Relaxed structures from a DFT study of cyclo[C(C(CH)(CH3))CHCHC(CH2)CHCH] adsorbed on Ru(10-11)

They can include metastable forms and reference structures, such as a clean host or a free molecule. Learned potentials proposed many of the starting structures, and made any amorphous part.

A slab (C10H10Ru96), relaxed in rev-vdW-DF2 with the first 48 atoms held:
116
Lattice="12.7002 0 0 -2.2867 12.4927 0 0 0 25" pbc="T T F"
Ru -0.196 1.928 6
Ru 6.154 1.928 6
Ru 1.54 4.01 6
Ru 7.89 4.01 6
Ru 3.275 6.092 6
Ru 9.625 6.092 6
Ru -1.339 8.174 6
Ru 5.011 8.174 6
Ru 0.396 10.256 6
Ru 6.746 10.256 6
Ru 2.132 12.338 6
Ru 8.482 12.338 6
Ru 2.401 1.528 6.343
Ru 8.751 1.528 6.343
Ru 4.136 3.61 6.343
Ru 10.486 3.61 6.343
Ru -0.478 5.692 6.343
Ru 5.872 5.692 6.343
Ru 1.257 7.774 6.343
Ru 7.607 7.774 6.343
Ru 2.993 9.856 6.343
Ru 9.343 9.856 6.343
Ru -1.622 11.938 6.343
Ru 4.728 11.938 6.343
Ru 4.419 1.61 8.058
Ru 10.769 1.61 8.058
Ru -0.196 3.692 8.058
Ru 6.154 3.692 8.058
Ru 1.54 5.774 8.058
Ru 7.89 5.774 8.058
Ru 3.275 7.856 8.058
Ru 9.625 7.856 8.058
Ru -1.339 9.939 8.058
Ru 5.011 9.939 8.058
Ru 0.396 12.021 8.058
Ru 6.746 12.021 8.058
Ru 0.665 1.21 8.401
Ru 7.015 1.21 8.401
Ru 2.401 3.292 8.401
Ru 8.751 3.292 8.401
Ru 4.136 5.374 8.401
Ru 10.486 5.374 8.401
Ru -0.478 7.456 8.401
Ru 5.872 7.456 8.401
Ru 1.257 9.539 8.401
Ru 7.607 9.539 8.401
Ru 2.993 11.621 8.401
Ru 9.343 11.621 8.401
Ru 2.657 1.301 10.121
Ru 4.403 3.381 10.147
Ru 10.763 3.381 10.15
Ru 1.527 7.547 10.146
Ru 9.614 9.63 10.145
Ru -1.357 11.726 10.14
Ru 9.034 1.31 10.157
Ru -0.208 5.461 10.155
Ru 6.144 5.469 10.153
Ru 7.881 7.543 10.155
Ru 3.264 9.623 10.157
Ru 5.019 11.701 10.158
Ru 5.293 0.882 10.474
Ru 11.614 0.891 10.495
Ru 0.663 2.97 10.478
Ru 7.007 2.983 10.472
Ru 2.39 5.07 10.477
Ru 8.745 5.071 10.479
Ru 4.127 7.149 10.485
Ru 10.482 7.154 10.486
Ru -0.469 9.246 10.512
Ru 5.843 9.215 10.476
Ru 1.252 11.312 10.502
Ru 7.607 11.317 10.459
Ru 0.96 0.954 12.14
Ru 7.338 0.969 12.144
Ru 2.704 3.027 12.136
Ru 9.064 3.078 12.135
Ru 4.43 5.124 12.145
Ru 10.795 5.12 12.148
Ru -0.182 7.193 12.144
Ru 6.186 7.195 12.145
Ru 7.892 9.291 12.135
Ru 3.312 11.387 12.123
Ru 9.622 11.355 12.138
Ru 1.542 9.296 12.193
Ru 5.275 2.693 12.406
Ru 11.632 2.665 12.423
Ru 0.663 4.733 12.425
Ru 7.007 4.737 12.425
Ru 2.382 6.774 12.413
Ru 8.741 6.824 12.432
Ru 10.446 8.885 12.417
Ru 3.565 0.598 12.519
Ru 9.935 0.597 12.454
Ru 4.164 8.837 12.451
Ru -0.518 10.94 12.538
Ru 5.912 10.96 12.515
C 7.981 0.135 13.887
C 2.968 9.984 14.215
C 3.538 11.326 14.236
C 1.548 9.745 14.342
C 2.604 12.436 14.406
H 8.839 0.535 14.486
H 3.636 9.146 14.539
C 0.629 10.883 14.483
C 5.015 11.493 14.466
C 1.197 12.235 14.556
H 5.328 0.891 14.733
C -0.769 10.677 14.699
H 1.233 8.801 14.801
H -1.105 9.675 14.983
H 2.906 0.491 15.105
H -1.357 11.493 15.126
H 5.388 9.742 15.718
C 5.602 10.82 15.692
H 6.693 10.942 15.719
H 5.173 11.269 16.607

A slab (C10H10Ru96), relaxed in rev-vdW-DF2 with the first 48 atoms held:
116
Lattice="12.7002 0 0 -2.2867 12.4927 0 0 0 25" pbc="T T F"
Ru -0.196 1.928 6
Ru 6.154 1.928 6
Ru 1.54 4.01 6
Ru 7.89 4.01 6
Ru 3.275 6.092 6
Ru 9.625 6.092 6
Ru -1.339 8.174 6
Ru 5.011 8.174 6
Ru 0.396 10.256 6
Ru 6.746 10.256 6
Ru 2.132 12.338 6
Ru 8.482 12.338 6
Ru 2.401 1.528 6.343
Ru 8.751 1.528 6.343
Ru 4.136 3.61 6.343
Ru 10.486 3.61 6.343
Ru -0.478 5.692 6.343
Ru 5.872 5.692 6.343
Ru 1.257 7.774 6.343
Ru 7.607 7.774 6.343
Ru 2.993 9.856 6.343
Ru 9.343 9.856 6.343
Ru -1.622 11.938 6.343
Ru 4.728 11.938 6.343
Ru 4.419 1.61 8.058
Ru 10.769 1.61 8.058
Ru -0.196 3.692 8.058
Ru 6.154 3.692 8.058
Ru 1.54 5.774 8.058
Ru 7.89 5.774 8.058
Ru 3.275 7.856 8.058
Ru 9.625 7.856 8.058
Ru -1.339 9.939 8.058
Ru 5.011 9.939 8.058
Ru 0.396 12.021 8.058
Ru 6.746 12.021 8.058
Ru 0.665 1.21 8.401
Ru 7.015 1.21 8.401
Ru 2.401 3.292 8.401
Ru 8.751 3.292 8.401
Ru 4.136 5.374 8.401
Ru 10.486 5.374 8.401
Ru -0.478 7.456 8.401
Ru 5.872 7.456 8.401
Ru 1.257 9.539 8.401
Ru 7.607 9.539 8.401
Ru 2.993 11.621 8.401
Ru 9.343 11.621 8.401
Ru 2.672 1.301 10.145
Ru 4.401 3.398 10.14
Ru 6.128 5.465 10.121
Ru 1.534 7.546 10.15
Ru 7.874 7.545 10.147
Ru 4.999 11.712 10.146
Ru 9.022 1.295 10.158
Ru 10.777 3.373 10.158
Ru -0.194 5.474 10.157
Ru 3.264 9.625 10.155
Ru 9.615 9.633 10.153
Ru -1.348 11.708 10.154
Ru 5.29 0.917 10.513
Ru 11.601 0.887 10.476
Ru 0.665 2.989 10.458
Ru 7.01 2.983 10.503
Ru 8.765 5.046 10.474
Ru 2.386 5.056 10.494
Ru 4.135 7.134 10.478
Ru 10.478 7.147 10.472
Ru -0.484 9.235 10.48
Ru 5.861 9.234 10.477
Ru 1.253 11.319 10.486
Ru 7.598 11.313 10.485
Ru 0.949 0.963 12.135
Ru 2.68 3.026 12.138
Ru 9.07 3.059 12.123
Ru 4.431 5.119 12.14
Ru 10.809 5.134 12.144
Ru -0.165 7.242 12.135
Ru 6.176 7.191 12.136
Ru 1.566 9.285 12.148
Ru 7.902 9.289 12.145
Ru 3.289 11.358 12.144
Ru 9.657 11.36 12.145
Ru 7.301 0.968 12.194
Ru 3.503 0.556 12.417
Ru 2.403 6.829 12.422
Ru 8.746 6.857 12.406
Ru 4.135 8.898 12.425
Ru 10.478 8.902 12.425
Ru 5.853 10.938 12.413
Ru -0.488 10.988 12.432
Ru 9.922 0.509 12.451
Ru 5.24 2.611 12.538
Ru 11.671 2.632 12.516
Ru 0.706 4.761 12.454
Ru 7.036 4.762 12.519
C 11.452 4.299 13.888
C 8.724 1.658 14.215
C 9.296 2.999 14.236
C 7.304 1.42 14.343
C 8.363 4.11 14.407
H 9.391 0.819 14.54
C 6.386 2.559 14.484
C 10.772 3.164 14.465
H -0.391 4.699 14.489
C 6.955 3.91 14.557
C 4.988 2.353 14.699
H 8.801 5.056 14.733
H 6.988 0.477 14.802
H 4.652 1.352 14.985
H 4.4 3.169 15.125
H 6.378 4.66 15.107
H 11.15 1.408 15.708
C 11.358 2.488 15.689
H -0.251 2.614 15.721
H 10.925 2.93 16.606

A slab (C10H10Ru96), relaxed in rev-vdW-DF2 with the first 48 atoms held:
116
Lattice="12.7002 0 0 -2.2867 12.4927 0 0 0 25" pbc="T T F"
Ru -0.196 1.928 6
Ru 6.154 1.928 6
Ru 1.54 4.01 6
Ru 7.89 4.01 6
Ru 3.275 6.092 6
Ru 9.625 6.092 6
Ru -1.339 8.174 6
Ru 5.011 8.174 6
Ru 0.396 10.256 6
Ru 6.746 10.256 6
Ru 2.132 12.338 6
Ru 8.482 12.338 6
Ru 2.401 1.528 6.343
Ru 8.751 1.528 6.343
Ru 4.136 3.61 6.343
Ru 10.486 3.61 6.343
Ru -0.478 5.692 6.343
Ru 5.872 5.692 6.343
Ru 1.257 7.774 6.343
Ru 7.607 7.774 6.343
Ru 2.993 9.856 6.343
Ru 9.343 9.856 6.343
Ru -1.622 11.938 6.343
Ru 4.728 11.938 6.343
Ru 4.419 1.61 8.058
Ru 10.769 1.61 8.058
Ru -0.196 3.692 8.058
Ru 6.154 3.692 8.058
Ru 1.54 5.774 8.058
Ru 7.89 5.774 8.058
Ru 3.275 7.856 8.058
Ru 9.625 7.856 8.058
Ru -1.339 9.939 8.058
Ru 5.011 9.939 8.058
Ru 0.396 12.021 8.058
Ru 6.746 12.021 8.058
Ru 0.665 1.21 8.401
Ru 7.015 1.21 8.401
Ru 2.401 3.292 8.401
Ru 8.751 3.292 8.401
Ru 4.136 5.374 8.401
Ru 10.486 5.374 8.401
Ru -0.478 7.456 8.401
Ru 5.872 7.456 8.401
Ru 1.257 9.539 8.401
Ru 7.607 9.539 8.401
Ru 2.993 11.621 8.401
Ru 9.343 11.621 8.401
Ru 4.409 3.381 10.138
Ru 10.772 3.37 10.149
Ru -0.202 5.466 10.145
Ru 1.522 7.557 10.148
Ru 3.25 9.636 10.125
Ru -1.348 11.71 10.148
Ru 4.992 11.713 10.14
Ru 2.673 1.3 10.15
Ru 9.024 1.298 10.152
Ru 6.144 5.464 10.164
Ru 7.888 7.533 10.163
Ru 9.622 9.637 10.158
Ru 8.736 5.03 10.436
Ru 5.269 0.911 10.473
Ru 11.624 0.9 10.477
Ru 0.667 2.987 10.483
Ru 7.001 2.993 10.485
Ru 2.413 5.089 10.508
Ru 10.464 7.143 10.47
Ru 4.132 7.16 10.51
Ru -0.497 9.215 10.492
Ru 5.885 9.227 10.485
Ru 1.253 11.301 10.479
Ru 7.598 11.291 10.496
Ru 0.975 0.965 12.141
Ru 7.307 0.966 12.142
Ru 2.703 3.037 12.145
Ru 9.065 3.029 12.138
Ru 10.778 5.107 12.132
Ru -0.196 7.193 12.138
Ru 1.543 9.289 12.138
Ru 3.274 11.391 12.134
Ru 9.661 11.411 12.146
Ru 4.459 5.145 12.22
Ru 6.183 7.192 12.163
Ru 7.908 9.302 12.221
Ru 3.543 0.581 12.427
Ru 9.885 0.582 12.425
Ru 5.275 2.651 12.415
Ru 11.621 2.655 12.434
Ru 0.631 4.716 12.417
Ru 7.058 4.695 12.428
Ru -0.475 11.006 12.425
Ru 5.848 11.036 12.401
Ru 2.362 6.75 12.529
Ru 8.826 6.789 12.451
Ru 4.12 8.941 12.502
Ru 10.528 8.913 12.457
C 8.742 8.192 13.903
C 4.726 6.063 14.286
C 6.059 6.688 14.284
C 6.23 8.13 14.309
H 9.682 8.554 14.422
C 7.548 8.801 14.42
C 3.541 6.925 14.467
C 5.035 8.948 14.512
C 3.739 8.363 14.597
H 6.903 6.085 14.65
C 2.236 6.379 14.68
H 4.666 5.099 14.811
H 2.154 5.315 14.921
H 5.16 9.95 14.927
H 2.93 8.943 15.046
H 1.486 7.017 15.155
H 7.016 10.783 15.199
C 7.681 9.934 15.42
H 8.706 10.328 15.411
H 7.443 9.575 16.437

A slab (C10H10Ru96), relaxed in rev-vdW-DF2 with the first 48 atoms held:
116
Lattice="12.7002 0 0 -2.2867 12.4927 0 0 0 25" pbc="T T F"
Ru -0.196 1.928 6
Ru 6.154 1.928 6
Ru 1.54 4.01 6
Ru 7.89 4.01 6
Ru 3.275 6.092 6
Ru 9.625 6.092 6
Ru -1.339 8.174 6
Ru 5.011 8.174 6
Ru 0.396 10.256 6
Ru 6.746 10.256 6
Ru 2.132 12.338 6
Ru 8.482 12.338 6
Ru 2.401 1.528 6.343
Ru 8.751 1.528 6.343
Ru 4.136 3.61 6.343
Ru 10.486 3.61 6.343
Ru -0.478 5.692 6.343
Ru 5.872 5.692 6.343
Ru 1.257 7.774 6.343
Ru 7.607 7.774 6.343
Ru 2.993 9.856 6.343
Ru 9.343 9.856 6.343
Ru -1.622 11.938 6.343
Ru 4.728 11.938 6.343
Ru 4.419 1.61 8.058
Ru 10.769 1.61 8.058
Ru -0.196 3.692 8.058
Ru 6.154 3.692 8.058
Ru 1.54 5.774 8.058
Ru 7.89 5.774 8.058
Ru 3.275 7.856 8.058
Ru 9.625 7.856 8.058
Ru -1.339 9.939 8.058
Ru 5.011 9.939 8.058
Ru 0.396 12.021 8.058
Ru 6.746 12.021 8.058
Ru 0.665 1.21 8.401
Ru 7.015 1.21 8.401
Ru 2.401 3.292 8.401
Ru 8.751 3.292 8.401
Ru 4.136 5.374 8.401
Ru 10.486 5.374 8.401
Ru -0.478 7.456 8.401
Ru 5.872 7.456 8.401
Ru 1.257 9.539 8.401
Ru 7.607 9.539 8.401
Ru 2.993 11.621 8.401
Ru 9.343 11.621 8.401
Ru 2.676 1.309 10.129
Ru -0.2 5.455 10.147
Ru 1.53 7.544 10.149
Ru 7.887 7.545 10.149
Ru -1.349 11.718 10.145
Ru 9.014 1.297 10.156
Ru 4.403 3.382 10.153
Ru 10.764 3.385 10.154
Ru 6.141 5.468 10.152
Ru 3.272 9.613 10.166
Ru 9.626 9.615 10.152
Ru 5.005 11.714 10.165
Ru 5.274 0.891 10.511
Ru 11.613 0.896 10.479
Ru 0.665 2.971 10.472
Ru 6.994 2.967 10.502
Ru 2.405 5.065 10.48
Ru 8.739 5.058 10.482
Ru 10.484 7.136 10.478
Ru 4.135 7.151 10.481
Ru -0.488 9.228 10.472
Ru 5.865 9.246 10.488
Ru 1.258 11.302 10.467
Ru 7.608 11.309 10.457
Ru 0.967 0.959 12.138
Ru 2.67 3.048 12.137
Ru 9.064 3.049 12.141
Ru 10.795 5.119 12.146
Ru 4.437 5.166 12.147
Ru -0.18 7.19 12.138
Ru 6.181 7.204 12.131
Ru 1.522 9.254 12.129
Ru 7.948 9.274 12.128
Ru 3.274 11.368 12.139
Ru 9.641 11.365 12.139
Ru 7.329 0.929 12.222
Ru 9.936 0.59 12.413
Ru 11.639 2.66 12.425
Ru 0.661 4.735 12.428
Ru 7.042 4.787 12.413
Ru 2.381 6.816 12.425
Ru 8.755 6.827 12.423
Ru 10.497 8.905 12.43
Ru -0.511 10.981 12.408
Ru 3.518 0.552 12.493
Ru 5.295 2.723 12.542
Ru 4.115 8.862 12.527
Ru 5.973 10.956 12.497
C 5.336 9.739 14.028
C 6.909 0.056 14.29
C 3.588 11.492 14.253
C 6.531 1.44 14.386
C 2.208 11.913 14.414
C 5.138 1.832 14.532
C 4.028 10.085 14.501
C 4.111 0.792 14.577
C 4.824 3.225 14.639
H 5.963 9.046 14.604
H 1.483 11.148 14.698
H 7.281 2.144 14.756
H 5.575 12.27 14.755
H 3.794 3.503 14.876
H 5.579 3.905 15.044
H 3.19 1.014 15.124
H 2.289 9.221 15.498
C 3.376 9.324 15.636
H 3.795 8.312 15.716
H 3.545 9.855 16.591
